Relaxed point defects in NaMgSiTeSe2 (C2/m)

Each is one defect in a periodic cell, named by the atoms that it adds and removes. Nearby atoms may have rearranged, and its site needn't be the most stable one. Unless it was free, the lattice is the bulk crystal's, which may come from another functional.

One interstitial Si atom (Mg8Na8Se16Si9Te8, charge +1, atomic moments summing to 0.5 μB), relaxed in r2SCAN:
49
Lattice="-5.4668 -5.8176 7.4617 -5.4668 5.8176 7.4617 -8.2674 -5.8176 -7.9295" pbc="T T T"
Si -8.278 -5.905 -6.962
Na -9.285 -3.596 -4.145
Te -7.928 -5.854 -2.12
Se -11.394 -7.809 -1.902
Se -11.407 -4.008 -1.939
Se -8.096 -1.97 -1.9
Si -10.288 -5.908 -1.324
Mg -13.691 -7.849 -0.43
Mg -10.337 -2.036 -0.391
Mg -13.603 -4.119 -0.308
Mg -6.876 -3.788 -0.19
Mg -3.495 -1.983 -0.209
Si -6.901 0.005 0.873
Si -10.237 -5.78 0.982
Se -12.624 -9.823 1.115
Se -12.64 -1.99 1.08
Se -9.206 -3.796 1.391
Se -5.771 -1.906 1.399
Te -9.31 0.007 1.647
Te -12.601 -5.915 1.743
Se -8.93 -7.501 1.819
Te -2.37 -0.025 1.767
Na -14.749 -2.298 3.324
Na -11.346 -8.321 3.493
Na -11.385 -3.338 3.49
Na -7.883 1.969 3.548
Si -7.878 -5.919 3.55
Na -4.38 -3.336 3.61
Na -7.877 -2.289 3.558
Te -16.899 -5.925 4.888
Te -10.133 -5.74 5.235
Se -6.846 4.148 5.284
Te -6.45 0.014 5.455
Se -13.591 -3.823 5.642
Se -6.548 -3.788 5.719
Se -9.988 -1.906 5.702
Se -10.005 1.921 5.682
Si -12.541 -5.808 6.069
Si -8.862 0.009 6.225
Mg -15.896 -4.122 6.947
Mg -8.885 -3.779 7.297
Mg -12.271 -1.989 7.306
Si -8.687 0.019 8.49
Se -11.233 -3.893 8.874
Se -7.643 2.007 8.916
Se -7.665 -1.959 9.006
Te -11.09 0.076 9.331
Na -9.89 -2.514 11.076
Si -10.992 0.043 13.585

One interstitial Si atom (Mg8Na8Se16Si9Te8, charge -1, atomic moments summing to 0.4 μB), loosely relaxed in r2SCAN:
49
Lattice="-5.4668 -5.8176 7.4617 -5.4668 5.8176 7.4617 -8.2674 -5.8176 -7.9295" pbc="T T T"
Si -8.199 -5.84 -6.732
Na -9.305 -3.458 -4.221
Te -8.027 -5.846 -2.516
Se -11.454 -7.785 -2.08
Se -11.455 -3.889 -2.088
Se -7.983 -1.938 -2.005
Si -10.354 -5.836 -1.633
Mg -6.845 -3.838 -0.486
Mg -13.688 -7.805 -0.409
Mg -13.693 -3.867 -0.417
Mg -10.3 -2.018 -0.39
Mg -3.421 -2.061 -0.119
Si -10.215 -5.835 0.651
Si -6.781 -0.021 0.855
Se -9.153 -3.884 1.147
Se -12.549 -9.726 1.241
Se -9.158 -7.786 1.15
Se -12.55 -1.955 1.237
Se -5.707 -1.985 1.341
Te -12.574 -5.834 1.51
Te -9.126 -0.015 1.665
Te -2.323 -0.021 1.944
Te -6.554 -5.808 3.201
Na -14.763 -2.415 3.243
Na -11.242 -8.177 3.372
Na -11.236 -3.501 3.366
Na -7.755 -2.633 3.512
Na -7.759 2.614 3.502
Na -4.428 -3.572 3.636
Te -16.833 -5.838 5.149
Te -9.981 -5.843 5.246
Te -6.451 -0.018 5.305
Se -13.451 -3.927 5.456
Se -9.905 -1.976 5.506
Se -9.911 1.934 5.51
Si -12.341 -5.841 6.027
Se -6.557 -3.837 6.026
Si -8.816 -0.02 6.04
Se -6.56 3.804 6.014
Mg -12.312 -2.029 6.972
Mg -15.765 -3.841 7.076
Mg -8.887 -3.797 7.345
Si -8.899 -0.02 8.333
Si -11.205 -0.038 8.397
Se -11.171 -3.875 8.802
Se -7.792 -1.915 8.989
Se -7.794 1.875 8.986
Na -9.899 -2.25 11.1
Si -10.955 -0.017 13.838

One interstitial Si atom (Mg8Na8Se16Si9Te8, charge -3, atomic moments summing to 0.5 μB), loosely relaxed in r2SCAN:
49
Lattice="-5.4668 -5.8176 7.4617 -5.4668 5.8176 7.4617 -8.2674 -5.8176 -7.9295" pbc="T T T"
Si -8.251 -5.813 -6.599
Na -9.433 -3.343 -4.261
Te -8.068 -5.842 -2.875
Se -11.414 -3.916 -1.951
Se -8.045 -1.925 -1.978
Se -11.431 -7.69 -1.947
Si -10.155 -5.807 -1.502
Mg -6.795 -3.575 -0.379
Mg -13.749 -7.68 -0.288
Mg -13.731 -3.936 -0.285
Mg -10.377 -2.028 -0.328
Mg -3.481 -2.05 -0.169
Si -8.818 -5.787 0.433
Si -6.871 -0.015 0.914
Se -12.616 -9.692 1.304
Se -9.242 -7.916 1.273
Se -9.254 -3.692 1.323
Se -12.607 -1.925 1.308
Se -5.706 -1.91 1.421
Te -12.85 -5.812 1.53
Te -9.22 0.014 1.686
Te -2.407 0.003 1.924
Te -6.636 -5.819 3.128
Na -14.906 -2.49 3.21
Na -11.37 -7.928 3.268
Na -11.393 -3.699 3.289
Na -7.767 -2.689 3.543
Na -7.789 2.706 3.52
Na -4.527 -3.611 3.726
Te -16.898 -5.816 5.218
Te -10.026 -5.833 5.301
Te -6.596 0.001 5.324
Se -9.955 -2.025 5.388
Se -9.984 1.999 5.394
Se -13.513 -3.943 5.474
Si -8.996 -0.006 5.999
Si -12.407 -5.842 6.08
Se -6.54 -3.808 6.07
Se -6.54 3.81 6.074
Mg -15.856 -3.773 7.118
Mg -12.244 -2.31 7.055
Mg -8.938 -3.771 7.3
Si -11.778 -0.061 8.119
Si -9.34 0.012 8.269
Se -11.163 -3.951 8.881
Se -8.121 -1.875 8.946
Se -8.106 1.885 8.935
Na -9.995 -2.218 11.199
Si -10.992 0.002 13.984

One interstitial Te atom (Mg8Na8Se16Si8Te9, charge +2), loosely relaxed in r2SCAN:
49
Lattice="-5.4668 -5.8176 7.4617 -5.4668 5.8176 7.4617 -8.2674 -5.8176 -7.9295" pbc="T T T"
Si -8.287 -5.837 -6.812
Na -9.295 -3.584 -4.148
Te -7.992 -5.873 -2.265
Se -11.544 -7.704 -2.08
Se -11.461 -3.883 -1.942
Se -8.091 -2.014 -1.942
Si -10.376 -5.845 -1.509
Mg -10.425 -1.853 -0.501
Mg -13.645 -7.805 -0.287
Mg -13.66 -4.069 -0.284
Mg -6.904 -3.837 -0.298
Mg -3.493 -2.002 -0.081
Si -10.301 -6.007 0.764
Si -6.896 -0.071 0.877
Se -9.302 -8.009 1.134
Se -12.67 -1.979 1.093
Se -12.581 -9.799 1.242
Se -5.811 -2.005 1.401
Se -9.109 -4.175 1.493
Te -9.283 -0.144 1.614
Te -12.601 -5.896 1.716
Te -2.398 0.027 1.877
Na -14.83 -2.258 3.305
Na -11.324 -8.305 3.431
Na -11.369 -3.285 3.414
Na -7.981 2.2 3.438
Te -7.935 -5.782 3.559
Na -4.504 -3.374 3.641
Na -7.846 -2.234 3.654
Te -16.959 -5.791 4.925
Se -13.585 -3.956 5.421
Te -6.56 0.138 5.485
Se -6.791 4.236 5.498
Te -10.098 -5.706 5.557
Se -10.011 -1.896 5.692
Se -10.041 1.984 5.682
Si -12.576 -5.866 6.044
Se -6.53 -3.631 5.96
Si -8.951 0.054 6.212
Si -5.533 -5.637 6.305
Mg -15.927 -3.867 6.926
Mg -12.434 -2.166 7.109
Mg -8.877 -3.662 7.442
Si -8.755 0.029 8.506
Se -11.3 -3.938 8.857
Te -11.235 -0.114 9.013
Se -7.756 1.992 9.016
Se -7.735 -1.877 9.133
Na -9.95 -2.52 11.141

One interstitial Te atom (Mg8Na8Se16Si8Te9, charge +4), loosely relaxed in r2SCAN:
49
Lattice="-5.4668 -5.8176 7.4617 -5.4668 5.8176 7.4617 -8.2674 -5.8176 -7.9295" pbc="T T T"
Si -8.324 -5.81 -6.999
Na -9.304 -3.69 -4.154
Te -7.931 -5.824 -2.112
Se -8.116 -1.985 -1.988
Se -11.413 -7.706 -1.866
Se -11.419 -3.931 -1.879
Si -10.282 -5.814 -1.3
Mg -10.467 -1.779 -0.636
Mg -6.851 -3.736 -0.301
Mg -13.61 -7.587 -0.222
Mg -13.624 -4.019 -0.241
Mg -3.471 -2.087 -0.076
Si -6.895 -0.012 0.789
Se -12.654 -9.738 1.026
Si -10.284 -5.818 1.005
Se -12.655 -1.882 1.027
Se -5.829 -1.927 1.393
Te -9.34 -0.016 1.455
Se -9.05 -7.656 1.678
Se -9.021 -4.007 1.715
Te -2.409 0.005 1.743
Te -12.597 -5.802 1.88
Na -14.769 -2.137 3.308
Na -11.405 -8.478 3.439
Na -11.402 -3.147 3.438
Te -7.911 -5.833 3.543
Na -7.905 -1.898 3.546
Na -7.915 1.906 3.53
Na -4.404 -3.158 3.648
Te -16.957 -5.817 4.744
Se -6.781 -4.003 5.383
Se -6.759 3.967 5.42
Te -10.135 -5.804 5.529
Se -13.595 -3.865 5.465
Te -6.475 -0.002 5.623
Se -9.968 -1.924 5.701
Se -9.97 1.923 5.69
Si -12.606 -5.83 5.964
Si -8.915 0.003 6.294
Mg -15.928 -4.037 6.846
Mg -12.335 -2.107 7.146
Mg -8.943 -3.717 7.405
Si -8.671 0.003 8.58
Se -11.311 -3.902 8.846
Te -11.142 -0.024 9.024
Se -7.678 -1.96 9.081
Se -7.691 1.973 9.072
Na -9.877 -2.67 11.103
Si -11.004 -0.008 13.55

One interstitial Te atom (Mg8Na8Se16Si8Te9, charge -2), loosely relaxed in r2SCAN:
49
Lattice="-5.4668 -5.8176 7.4617 -5.4668 5.8176 7.4617 -8.2674 -5.8176 -7.9295" pbc="T T T"
Si -8.319 -5.847 -6.861
Na -9.372 -3.54 -4.168
Te -8.02 -5.841 -2.444
Se -11.455 -7.764 -1.974
Se -11.46 -3.929 -1.97
Se -8.055 -1.924 -1.991
Si -10.331 -5.845 -1.534
Mg -6.814 -3.683 -0.519
Mg -10.377 -1.994 -0.323
Mg -13.677 -7.713 -0.21
Mg -13.645 -3.957 -0.16
Mg -3.37 -2.121 -0.104
Si -10.182 -5.846 0.749
Si -6.814 -0.027 0.868
Se -9.166 -7.817 1.237
Se -9.168 -3.874 1.244
Se -12.635 -9.775 1.289
Se -12.613 -1.902 1.311
Se -5.73 -1.979 1.358
Te -12.548 -5.849 1.684
Te -9.149 -0.022 1.704
Te -2.409 -0.033 1.941
Na -14.835 -2.322 3.31
Na -11.25 -8.283 3.399
Na -11.26 -3.438 3.407
Na -7.707 2.667 3.643
Na -7.72 -2.764 3.654
Na -4.548 -3.614 3.84
Te -6.714 -5.858 3.889
Te -9.976 -5.854 5.24
Te -16.925 -5.851 5.257
Te -6.44 -0.047 5.341
Se -13.522 -3.944 5.469
Se -9.907 -1.992 5.496
Se -9.89 1.933 5.49
Si -12.367 -5.843 6.035
Si -8.808 -0.032 6.033
Se -6.502 -3.529 6.222
Se -6.48 3.442 6.236
Mg -12.285 -2.179 6.949
Mg -15.849 -3.879 7.14
Mg -8.851 -3.768 7.346
Si -8.904 -0.029 8.321
Te -11.374 -0.02 8.357
Se -11.19 -3.894 8.822
Se -7.957 -1.895 9.161
Se -7.951 1.831 9.169
Na -10.003 -2.287 11.306
Si -11.208 -0.045 13.678

One interstitial Te atom (Mg8Na8Se16Si8Te9, charge -4), relaxed in r2SCAN:
49
Lattice="-5.4668 -5.8176 7.4617 -5.4668 5.8176 7.4617 -8.2674 -5.8176 -7.9295" pbc="T T T"
Si -8.254 -5.822 -7.243
Na -9.214 -3.56 -4.149
Te -7.916 -5.82 -2.321
Se -11.45 -7.662 -2.179
Se -11.443 -3.966 -2.174
Se -7.607 -1.902 -2.076
Si -10.271 -5.817 -1.458
Mg -10.455 -1.936 -0.655
Mg -13.702 -3.876 -0.504
Mg -6.856 -3.702 -0.217
Mg -3.399 -2.219 0.155
Se -9.221 -3.478 0.84
Si -10.056 -5.822 0.867
Se -12.622 -9.75 0.997
Se -12.614 -1.888 0.995
Si -6.926 0.002 1.122
Te -12.622 -5.818 1.354
Se -5.802 -1.949 1.663
Te -2.164 -0.004 1.95
Te -9.237 -0.004 1.998
Na -11.211 -8.255 3.143
Na -11.198 -3.417 3.14
Te -9.29 -5.838 3.292
Na -14.674 -2.273 3.315
Na -8.018 -2.658 3.516
Na -8.021 2.659 3.5
Na -4.603 -3.651 3.864
Te -16.394 -5.818 4.967
Se -13.054 -3.917 5.368
Te -6.596 -0.006 5.461
Se -10.08 -1.896 5.763
Se -10.083 1.897 5.766
Se -6.751 -3.587 5.965
Se -6.761 3.574 5.959
Si -12.243 -5.818 6.267
Te -9.766 -5.823 6.303
Si -8.931 0.001 6.286
Mg -15.951 -3.871 6.798
Mg -12.32 -2.116 7.235
Mg -5.445 -1.94 7.433
Mg -8.866 -3.601 7.617
Se -14.682 -2.355 8.286
Si -8.945 0.001 8.584
Se -11.26 -3.867 9.121
Se -7.826 -1.858 9.248
Te -11.363 0 9.263
Se -7.829 1.86 9.25
Na -10.071 -2.168 11.336
Si -11.135 -0.002 13.233

One interstitial Te atom (Mg8Na8Se16Si8Te9, charge +3, atomic moments summing to 0.6 μB), relaxed in r2SCAN:
49
Lattice="-5.4668 -5.8176 7.4617 -5.4668 5.8176 7.4617 -8.2674 -5.8176 -7.9295" pbc="T T T"
Si -8.305 -5.847 -6.875
Na -9.312 -3.61 -4.157
Te -7.973 -5.843 -2.219
Se -11.472 -7.719 -1.988
Se -8.114 -2.001 -1.957
Se -11.461 -3.897 -1.928
Si -10.345 -5.822 -1.438
Mg -10.462 -1.81 -0.558
Mg -13.692 -7.776 -0.381
Mg -13.638 -4.068 -0.252
Mg -6.899 -3.792 -0.307
Mg -3.499 -2.048 -0.065
Si -10.314 -5.931 0.847
Si -6.896 -0.035 0.845
Se -12.647 -9.767 1.146
Se -12.66 -1.955 1.086
Se -9.221 -7.887 1.303
Se -5.831 -1.966 1.401
Se -9.083 -4.115 1.572
Te -9.309 -0.09 1.551
Te -12.621 -5.895 1.758
Te -2.408 -0.002 1.835
Na -14.81 -2.235 3.316
Na -11.39 -8.393 3.436
Na -11.403 -3.278 3.424
Te -7.935 -5.822 3.545
Na -7.955 2.062 3.483
Na -4.457 -3.283 3.649
Na -7.888 -2.084 3.604
Te -16.949 -5.779 4.875
Te -10.127 -5.788 5.524
Se -13.606 -3.92 5.451
Te -6.538 0.084 5.543
Se -6.793 4.139 5.463
Se -10.01 -1.928 5.705
Se -10.023 1.947 5.685
Se -6.612 -3.751 5.789
Si -12.607 -5.85 6.016
Si -8.953 0.018 6.243
Mg -15.888 -3.886 7.007
Mg -12.415 -2.131 7.115
Mg -8.894 -3.703 7.435
Si -8.715 0.014 8.532
Se -11.301 -3.91 8.843
Te -11.195 -0.046 9.028
Se -7.736 1.983 9.04
Se -7.711 -1.914 9.101
Na -9.914 -2.555 11.127
Si -10.993 0.105 13.692

One interstitial Te atom (Mg8Na8Se16Si8Te9, charge +1, atomic moments summing to 0.6 μB), relaxed in r2SCAN:
49
Lattice="-5.4668 -5.8176 7.4617 -5.4668 5.8176 7.4617 -8.2674 -5.8176 -7.9295" pbc="T T T"
Si -8.28 -5.829 -6.784
Na -9.292 -3.521 -4.143
Te -7.989 -5.875 -2.292
Se -11.552 -7.705 -2.112
Se -11.444 -3.869 -1.965
Se -8.141 -2.019 -1.83
Si -10.374 -5.846 -1.535
Mg -13.67 -4.041 -0.395
Mg -10.419 -1.864 -0.404
Mg -13.633 -7.814 -0.306
Mg -6.857 -3.871 -0.259
Mg -3.536 -1.967 -0.122
Si -10.3 -5.998 0.742
Si -6.961 -0.057 1.004
Se -9.313 -7.993 1.131
Se -12.679 -1.988 1.116
Se -12.568 -9.79 1.272
Se -5.815 -1.992 1.441
Se -9.087 -4.183 1.459
Te -12.616 -5.869 1.654
Te -9.33 -0.147 1.782
Te -2.394 0.027 1.9
Na -14.831 -2.322 3.301
Na -7.992 2.325 3.443
Na -11.324 -8.183 3.492
Te -7.939 -5.785 3.536
Na -11.369 -3.39 3.452
Na -4.521 -3.504 3.594
Na -7.847 -2.354 3.651
Te -16.947 -5.805 4.985
Te -6.514 0.139 5.32
Te -10.252 -5.748 5.527
Se -13.625 -3.946 5.512
Se -6.814 4.25 5.535
Se -9.997 -1.921 5.65
Se -10.037 1.967 5.648
Se -6.521 -3.645 5.967
Si -8.887 0.036 6.09
Si -12.644 -5.861 6.197
Si -5.536 -5.644 6.33
Mg -15.938 -3.851 6.947
Mg -12.394 -2.117 7.153
Mg -8.921 -3.721 7.4
Si -8.679 0.024 8.358
Se -11.317 -3.916 8.906
Se -7.706 2.002 8.906
Se -7.692 -1.891 9.042
Te -11.073 -0.09 9.034
Na -9.949 -2.432 11.104

One interstitial Te atom (Mg8Na8Se16Si8Te9, charge -1, atomic moments summing to 0.6 μB), relaxed in r2SCAN:
49
Lattice="-5.4668 -5.8176 7.4617 -5.4668 5.8176 7.4617 -8.2674 -5.8176 -7.9295" pbc="T T T"
Si -8.276 -5.846 -6.854
Na -9.333 -3.562 -4.157
Te -8.004 -5.852 -2.386
Se -11.451 -7.775 -1.982
Se -11.449 -3.919 -1.979
Se -8.052 -1.924 -1.988
Si -10.34 -5.848 -1.523
Mg -6.888 -3.671 -0.456
Mg -13.675 -7.772 -0.252
Mg -10.362 -1.998 -0.318
Mg -13.666 -3.914 -0.243
Mg -3.423 -2.083 -0.076
Si -10.212 -5.846 0.757
Si -6.822 -0.032 0.899
Se -9.177 -7.814 1.246
Se -12.611 -9.766 1.277
Se -9.171 -3.882 1.254
Se -12.605 -1.92 1.283
Se -5.737 -1.985 1.389
Te -12.579 -5.841 1.648
Te -9.158 -0.026 1.72
Te -2.372 -0.029 1.942
Na -14.8 -2.316 3.312
Na -11.267 -8.256 3.408
Na -11.27 -3.436 3.407
Na -7.757 -2.691 3.632
Na -7.761 2.626 3.624
Te -6.596 -5.857 3.672
Na -4.508 -3.523 3.822
Te -16.878 -5.85 5.21
Te -10.014 -5.857 5.277
Te -6.46 -0.032 5.366
Se -13.517 -3.959 5.469
Se -9.935 1.926 5.548
Se -9.933 -1.988 5.552
Si -12.381 -5.851 6.064
Si -8.833 -0.029 6.053
Se -6.558 -3.641 6.171
Se -6.558 3.578 6.179
Mg -12.353 -2.212 7.003
Mg -15.833 -3.878 7.14
Mg -8.889 -3.799 7.383
Si -8.831 -0.032 8.346
Te -11.339 -0.031 8.383
Se -11.202 -3.898 8.849
Se -7.91 -1.917 9.146
Se -7.909 1.852 9.146
Na -9.972 -2.369 11.293
Si -11.103 -0.031 13.68

One interstitial Te atom (Mg8Na8Se16Si8Te9, charge -3, atomic moments summing to 0.5 μB), relaxed in r2SCAN:
49
Lattice="-5.4668 -5.8176 7.4617 -5.4668 5.8176 7.4617 -8.2674 -5.8176 -7.9295" pbc="T T T"
Si -8.243 -5.821 -7.04
Na -9.196 -3.554 -4.148
Te -7.888 -5.821 -2.298
Se -11.407 -7.684 -2.151
Se -11.41 -3.958 -2.152
Se -7.726 -1.877 -2.069
Si -10.246 -5.82 -1.437
Mg -10.403 -1.906 -0.658
Mg -13.675 -7.759 -0.51
Mg -13.676 -3.881 -0.514
Mg -6.9 -3.714 -0.227
Mg -3.416 -2.194 0.141
Si -10.043 -5.821 0.881
Se -9.254 -3.483 0.867
Se -12.592 -9.74 1.04
Se -12.591 -1.901 1.039
Si -6.924 -0.001 1.084
Te -12.603 -5.819 1.369
Se -5.825 -1.959 1.628
Te -9.272 0.002 1.841
Te -2.209 0.002 2.001
Na -11.232 -8.172 3.209
Na -11.229 -3.477 3.197
Te -9.199 -5.828 3.271
Na -14.661 -2.266 3.316
Na -8.035 -2.677 3.481
Na -8.04 2.678 3.472
Na -4.558 -3.489 3.772
Te -16.729 -5.823 4.948
Se -13.182 -3.94 5.381
Te -6.635 -0.007 5.431
Se -10.069 -1.93 5.767
Se -10.072 1.929 5.769
Se -6.662 -3.67 5.9
Se -6.669 3.664 5.895
Si -12.277 -5.817 6.245
Te -9.8 -5.822 6.261
Si -8.962 0 6.28
Mg -15.875 -3.918 6.804
Mg -12.361 -2.106 7.228
Mg -8.886 -3.628 7.605
Se -14.709 -2.345 8.32
Si -8.9 -0.001 8.58
Se -11.288 -3.86 9.087
Se -7.757 -1.885 9.172
Se -7.755 1.883 9.169
Te -11.296 0.001 9.345
Na -10.028 -2.335 11.24
Si -11.1 -0.002 13.484

One interstitial Se atom (Mg8Na8Se17Si8Te8, charge +2), loosely relaxed in r2SCAN:
49
Lattice="-5.4668 -5.8176 7.4617 -5.4668 5.8176 7.4617 -8.2674 -5.8176 -7.9295" pbc="T T T"
Si -8.273 -5.83 -6.76
Na -9.347 -3.589 -4.082
Te -7.908 -5.999 -2.121
Se -11.403 -3.929 -1.953
Se -8.018 -2.104 -1.961
Se -11.413 -7.785 -1.849
Si -10.304 -5.843 -1.394
Mg -10.347 -2.002 -0.351
Mg -6.819 -3.788 -0.214
Mg -3.431 -1.938 -0.132
Si -10.058 -5.78 0.888
Si -7.022 0.334 1.15
Se -12.744 -9.674 1.246
Se -12.594 -1.911 1.219
Se -5.892 -1.641 1.191
Te -12.562 -5.913 1.341
Se -9.101 -7.758 1.446
Se -9.11 -3.801 1.365
Te -2.383 0.002 1.931
Te -9.312 0.015 2.064
Na -14.771 -2.201 3.36
Na -11.214 -8.654 3.45
Se -13.385 -4.861 3.455
Na -11.075 -2.999 3.47
Na -7.734 -2.287 3.584
Na -4.389 -3.223 3.671
Na -7.85 2.43 3.74
Te -9.969 -5.893 5.107
Si -12.4 -5.974 5.197
Te -16.835 -5.753 5.194
Te -6.547 -0.022 5.548
Se -6.709 -3.946 5.782
Se -9.996 1.917 5.793
Se -6.567 3.906 5.812
Se -10.014 -1.964 5.916
Si -8.91 -0.006 6.347
Se -13.203 -4.35 6.632
Mg -15.906 -3.853 7.347
Mg -5.662 -2.156 7.373
Mg -5.498 2.091 7.439
Mg -8.86 -3.746 7.556
Mg -12.144 -1.837 7.61
Si -8.811 0.083 8.622
Se -7.738 2.041 9.042
Se -11.098 -3.81 9.25
Se -7.728 -1.853 9.178
Te -11.175 0.22 9.429
Na -9.837 -2.202 11.302
Si -10.974 0.019 13.811

One interstitial Se atom (Mg8Na8Se17Si8Te8, charge +4), loosely relaxed in r2SCAN:
49
Lattice="-5.4668 -5.8176 7.4617 -5.4668 5.8176 7.4617 -8.2674 -5.8176 -7.9295" pbc="T T T"
Si -8.31 -5.918 -7.011
Na -9.287 -3.721 -4.144
Te -7.91 -5.865 -2.086
Se -8.089 -1.964 -1.991
Se -11.399 -7.789 -1.892
Se -11.376 -4.018 -1.835
Si -10.258 -5.925 -1.273
Mg -13.68 -7.792 -0.393
Mg -10.347 -1.988 -0.43
Mg -6.906 -3.731 -0.271
Mg -13.555 -4.15 -0.126
Mg -3.543 -2.084 -0.042
Si -6.844 0.02 0.784
Se -12.656 -9.828 1.005
Si -10.259 -5.763 1.033
Se -12.633 -1.963 1.066
Se -5.842 -1.916 1.412
Se -9.137 -3.839 1.516
Te -9.286 0.086 1.459
Te -2.391 -0.032 1.734
Te -12.569 -5.952 1.879
Se -8.888 -7.445 1.969
Na -14.753 -2.185 3.318
Na -11.41 -8.565 3.434
Na -11.381 -3.198 3.453
Na -7.887 1.867 3.545
Se -7.902 -5.839 3.569
Na -4.376 -3.244 3.635
Na -7.872 -2.016 3.552
Te -16.932 -5.971 4.755
Te -10.073 -5.764 5.516
Se -13.553 -3.852 5.484
Se -6.626 -3.841 5.589
Te -6.469 0.096 5.632
Se -9.904 -1.912 5.692
Se -9.993 1.939 5.707
Si -12.553 -5.818 5.946
Si -8.91 0.033 6.31
Mg -15.946 -4.16 6.758
Mg -12.208 -2.091 7.126
Mg -8.84 -3.698 7.403
Si -8.684 0.018 8.608
Se -11.247 -3.878 8.842
Se -7.659 -1.934 9.105
Te -11.156 0.017 9.072
Se -7.681 1.986 9.066
Na -9.836 -2.743 11.121
Se -12.36 -1.628 12.62
Si -10.973 0.053 13.536

One interstitial Se atom (Mg8Na8Se17Si8Te8, charge -2), loosely relaxed in r2SCAN:
49
Lattice="-5.4668 -5.8176 7.4617 -5.4668 5.8176 7.4617 -8.2674 -5.8176 -7.9295" pbc="T T T"
Si -8.254 -5.817 -6.78
Na -9.212 -3.543 -4.137
Te -7.915 -5.822 -2.23
Se -11.425 -7.678 -2.059
Se -11.411 -3.951 -2.042
Se -7.932 -1.89 -2.006
Si -10.251 -5.821 -1.29
Mg -10.389 -1.885 -0.581
Mg -13.666 -7.786 -0.459
Mg -13.661 -3.853 -0.46
Mg -6.948 -3.74 -0.212
Mg -3.474 -2.073 -0.001
Si -9.958 -5.836 1.041
Se -9.321 -3.483 0.987
Si -6.97 0 1.057
Se -12.6 -9.728 1.172
Se -12.605 -1.909 1.179
Te -12.526 -5.826 1.513
Se -5.807 -1.934 1.528
Te -9.322 -0.01 1.776
Te -2.344 0.007 1.967
Se -8.678 -5.862 2.945
Na -14.685 -2.251 3.328
Na -11.117 -7.926 3.407
Na -11.14 -3.707 3.394
Na -7.978 -2.781 3.432
Na -7.988 2.764 3.404
Na -4.474 -3.4 3.662
Te -16.962 -5.833 4.952
Se -13.406 -3.938 5.43
Te -6.569 -0.005 5.398
Se -10.028 -1.944 5.699
Se -10.027 1.948 5.698
Te -10.029 -5.801 5.83
Se -6.605 -3.857 5.83
Se -6.616 3.852 5.828
Si -12.445 -5.815 6.237
Si -8.924 0.002 6.189
Mg -15.882 -3.938 6.835
Mg -12.423 -2.085 7.235
Mg -8.945 -3.728 7.472
Se -14.801 -2.371 8.41
Si -8.829 0.009 8.48
Se -11.286 -3.876 8.993
Se -7.709 -1.916 9.035
Se -7.701 1.929 9.029
Te -11.222 0.003 9.273
Na -9.947 -2.443 11.139
Si -11.056 -0.006 13.789

One interstitial Se atom (Mg8Na8Se17Si8Te8, charge -4), relaxed in r2SCAN:
49
Lattice="-5.4668 -5.8176 7.4617 -5.4668 5.8176 7.4617 -8.2674 -5.8176 -7.9295" pbc="T T T"
Si -8.246 -5.83 -7.19
Na -9.222 -3.465 -4.111
Te -7.962 -5.821 -2.335
Se -11.49 -7.654 -2.18
Se -11.483 -3.973 -2.168
Se -7.553 -1.926 -2.075
Si -10.294 -5.817 -1.427
Mg -10.511 -1.996 -0.655
Mg -6.835 -3.704 -0.229
Mg -3.439 -2.144 0.17
Se -9.208 -3.511 0.844
Si -10.066 -5.831 0.914
Se -12.628 -9.738 1.025
Se -12.612 -1.907 1.03
Si -6.896 0.001 1.132
Te -12.638 -5.821 1.353
Se -5.766 -1.95 1.665
Te -2.165 -0.001 1.987
Te -9.151 0.003 2.107
Se -9.358 -5.848 3.114
Na -11.19 -8.12 3.166
Na -11.161 -3.576 3.187
Na -14.669 -2.341 3.344
Na -8.012 -2.742 3.488
Na -8.027 2.787 3.469
Na -4.561 -3.778 3.887
Te -16.217 -5.825 4.983
Se -13.006 -3.898 5.366
Te -6.601 -0.004 5.507
Se -10.081 -1.901 5.731
Se -10.086 1.909 5.735
Se -6.785 -3.681 5.968
Se -6.786 3.666 5.959
Te -9.77 -5.822 6.137
Si -12.232 -5.819 6.269
Si -8.961 0.005 6.26
Mg -16.019 -3.822 6.791
Mg -12.301 -2.114 7.215
Mg -5.476 -1.955 7.416
Mg -5.465 1.955 7.417
Mg -8.913 -3.675 7.63
Se -14.676 -2.331 8.276
Si -8.961 0 8.559
Se -11.233 -3.863 9.125
Se -7.851 -1.872 9.211
Te -11.392 0.001 9.249
Se -7.851 1.87 9.217
Na -10.023 -2.032 11.347
Si -11.103 -0.006 13.295

One interstitial Se atom (Mg8Na8Se17Si8Te8, charge +1, atomic moments summing to 0.6 μB), loosely relaxed in r2SCAN:
49
Lattice="-5.4668 -5.8176 7.4617 -5.4668 5.8176 7.4617 -8.2674 -5.8176 -7.9295" pbc="T T T"
Si -8.237 -5.832 -6.765
Na -9.302 -3.544 -4.094
Te -7.845 -5.957 -2.16
Se -11.307 -7.83 -1.962
Se -11.409 -3.971 -2.011
Se -8.029 -2.069 -1.921
Si -10.254 -5.869 -1.464
Mg -13.729 -3.801 -0.468
Mg -10.347 -2.052 -0.4
Mg -6.843 -3.785 -0.211
Mg -3.448 -1.932 -0.136
Si -10.118 -5.82 0.812
Se -12.688 -9.689 1.242
Se -12.563 -1.922 1.195
Se -5.867 -1.672 1.238
Te -12.551 -5.962 1.318
Se -9.143 -3.838 1.318
Si -6.99 0.313 1.278
Se -9.092 -7.755 1.424
Te -2.351 0.021 1.919
Te -9.285 -0.021 2.162
Na -14.722 -2.119 3.336
Na -11.241 -8.48 3.444
Na -11.192 -3.168 3.471
Se -13.721 -4.767 3.646
Na -4.385 -3.224 3.642
Na -7.797 -2.401 3.582
Na -7.868 2.466 3.736
Te -10.07 -5.859 5.078
Si -12.535 -5.86 5.201
Te -16.852 -5.762 5.176
Te -6.562 -0.028 5.502
Se -6.666 -3.911 5.812
Se -10.013 1.93 5.778
Se -6.581 3.905 5.833
Se -10.023 -1.976 5.913
Si -8.919 -0.003 6.32
Se -13.199 -4.369 6.81
Mg -15.865 -3.848 7.33
Mg -5.504 -2.087 7.366
Mg -8.821 -3.717 7.558
Mg -12.135 -1.882 7.623
Si -8.799 0.087 8.597
Se -7.74 2.052 9.014
Se -7.703 -1.837 9.154
Se -11.037 -3.828 9.335
Te -11.168 0.198 9.412
Na -9.815 -2.176 11.309
Si -10.977 0.017 13.815
